Relaxed structures: LaLuO3/SrSnO3 on BaSn0.75Ti0.25O3(001)

Each layer is strained to the substrate's lattice, and an alloy is one ordered cell. In a superlattice, the layers' middles were held while the interfaces relaxed.

Bulk LaLuO3, strained in its (001) plane, started from a⁻a⁻c⁺ tilts (LaLuO3), relaxed in r2SCAN:
{"group": "Pnma", "cell": {"a": 5.794, "b": 8.534, "c": 5.794}, "sites": [["La", "4c", 0.0445, 0.75, 0.4849], ["Lu", "4a", 0, 0, 0], ["O", "4c", 0.0437, 0.25, 0.116], ["O", "8d", 0.1969, 0.0654, 0.6971]]}

Bulk LaLuO3, strained in its (001) plane, started from a⁻a⁻c⁻ tilts (LaLuO3), relaxed in r2SCAN:
{"group": "Imma", "cell": {"a": 5.794, "b": 8.611, "c": 5.794}, "sites": [["La", "4e", 0, 0.25, 0.0251], ["Lu", "4b", 0, 0, 0.5], ["O", "4e", 0, 0.25, 0.6247], ["O", "8g", 0.25, 0.076, 0.25]]}

Bulk SrSnO3, strained in its (001) plane, started from a⁻a⁻c⁺ tilts (SrSnO3), relaxed in r2SCAN:
{"group": "Pnma", "cell": {"a": 5.794, "b": 8.015, "c": 5.794}, "sites": [["O", "4c", 0.0148, 0.25, 0.071], ["O", "8d", 0.2223, 0.0368, 0.7219], ["Sn", "4a", 0, 0, 0], ["Sr", "4c", 0.0258, 0.75, 0.4945]]}

Bulk SrSnO3, strained in its (001) plane, started from a⁻a⁻c⁻ tilts (SrSnO3), relaxed in r2SCAN:
{"group": "C2/c", "cell": {"a": 9.88, "b": 5.794, "c": 5.794, "beta": 125.9}, "sites": [["O", "4e", 0, 0.1759, 0.25], ["O", "8f", 0.2102, 0.4998, 0.2101], ["Sn", "4d", 0.25, 0.25, 0.5], ["Sr", "4e", 0, 0.2572, 0.75]]}

A superlattice of the two layers (11 La, 11 Lu, 72 O, 13 Sn and 13 Sr atoms), relaxed in r2SCAN:
120
Lattice="5.794 0 0 0 5.794 0 0 0 49.5168" pbc="T T T"
Lu 0.037 0.012 0.038
Sn 2.862 2.923 0.064
O 4.051 1.287 0.524
O 4.526 4.085 0.537
La 5.719 2.656 2.116
O 2.297 3.108 2.128
La 2.934 5.571 2.109
O 0.617 0.245 2.181
O 4.026 1.139 3.701
O 4.674 4.026 3.716
Lu 5.772 0.008 4.285
Lu 2.918 2.903 4.28
O 1.144 1.767 4.821
O 1.762 4.665 4.798
La 2.8 0.26 6.399
O 3.574 2.643 6.401
La 0.093 3.157 6.4
O 5.113 5.54 6.409
O 1.142 1.756 7.976
O 1.755 4.653 7.976
Lu 0 0 8.534
Lu 2.897 2.897 8.534
O 4.039 1.141 9.092
O 4.652 4.038 9.092
O 0.672 0.253 10.667
La 5.706 2.639 10.667
O 2.225 3.15 10.667
La 2.985 5.536 10.667
O 4.039 1.141 12.242
O 4.652 4.038 12.242
Lu 0 0 12.8
Lu 2.897 2.897 12.8
O 1.142 1.756 13.358
O 1.755 4.653 13.358
La 2.809 0.258 14.934
O 3.569 2.644 14.934
La 0.088 3.155 14.934
O 5.122 5.541 14.934
O 1.148 1.75 16.497
O 1.745 4.65 16.501
Lu 5.789 0.005 17.07
Lu 2.895 2.9 17.071
O 4.038 1.147 17.638
O 4.642 4.05 17.656
O 0.662 0.259 19.198
La 5.694 2.65 19.243
O 2.221 3.149 19.191
La 2.978 5.54 19.215
O 4.004 1.131 20.803
O 4.632 4.033 20.86
Lu 0.016 0.01 21.315
Lu 2.846 2.892 21.316
O 1.027 1.842 21.788
O 1.694 4.616 21.842
Sr 2.839 0.198 23.445
La 0.071 3.157 23.397
O 3.441 2.771 23.491
O 5.309 5.631 23.498
O 1.241 1.66 25.104
O 1.597 4.494 25.122
Sn 5.762 0.016 25.469
Sn 2.928 2.898 25.465
O 4.162 1.277 25.84
O 4.523 4.173 25.827
O 0.439 0.101 27.463
Sr 5.765 2.743 27.494
O 2.469 2.986 27.467
Sr 2.936 5.627 27.502
O 4.188 1.288 29.187
O 4.509 4.187 29.182
Sn 2.897 2.893 29.474
Sn 0.006 5.793 29.475
O 1.29 1.606 29.776
O 1.613 4.504 29.769
Sr 2.868 0.147 31.488
O 3.308 2.813 31.479
Sr 0.032 3.046 31.488
O 5.386 5.706 31.479
O 1.286 1.609 33.192
O 1.611 4.506 33.192
Sn 0 0 33.486
Sn 2.897 2.897 33.486
O 4.183 1.288 33.781
O 4.508 4.185 33.781
O 0.412 0.086 35.49
Sr 5.762 2.748 35.49
O 2.485 2.983 35.49
Sr 2.929 5.645 35.49
O 4.183 1.288 37.199
O 4.508 4.185 37.199
Sn 0 0 37.494
Sn 2.897 2.897 37.494
O 1.286 1.609 37.789
O 1.611 4.506 37.789
Sr 2.865 0.149 39.498
O 3.309 2.811 39.498
Sr 0.032 3.046 39.498
O 5.382 5.708 39.498
O 1.287 1.607 41.202
O 1.611 4.505 41.202
Sn 2.898 2.897 41.505
Sn 0.003 5.793 41.5
O 4.185 1.287 41.791
O 4.511 4.185 41.79
O 0.42 0.087 43.504
Sr 5.768 2.746 43.493
O 2.483 2.986 43.504
Sr 2.933 5.644 43.502
O 4.19 1.3 45.193
O 4.515 4.179 45.184
Sn 5.793 0.002 45.502
Sn 2.915 2.904 45.517
O 1.304 1.612 45.807
O 1.63 4.508 45.808
Sr 2.88 0.187 47.475
O 3.35 2.792 47.549
Sr 0.048 3.071 47.459
O 5.378 5.691 47.47
O 1.188 1.826 49.285
O 1.823 4.649 49.302
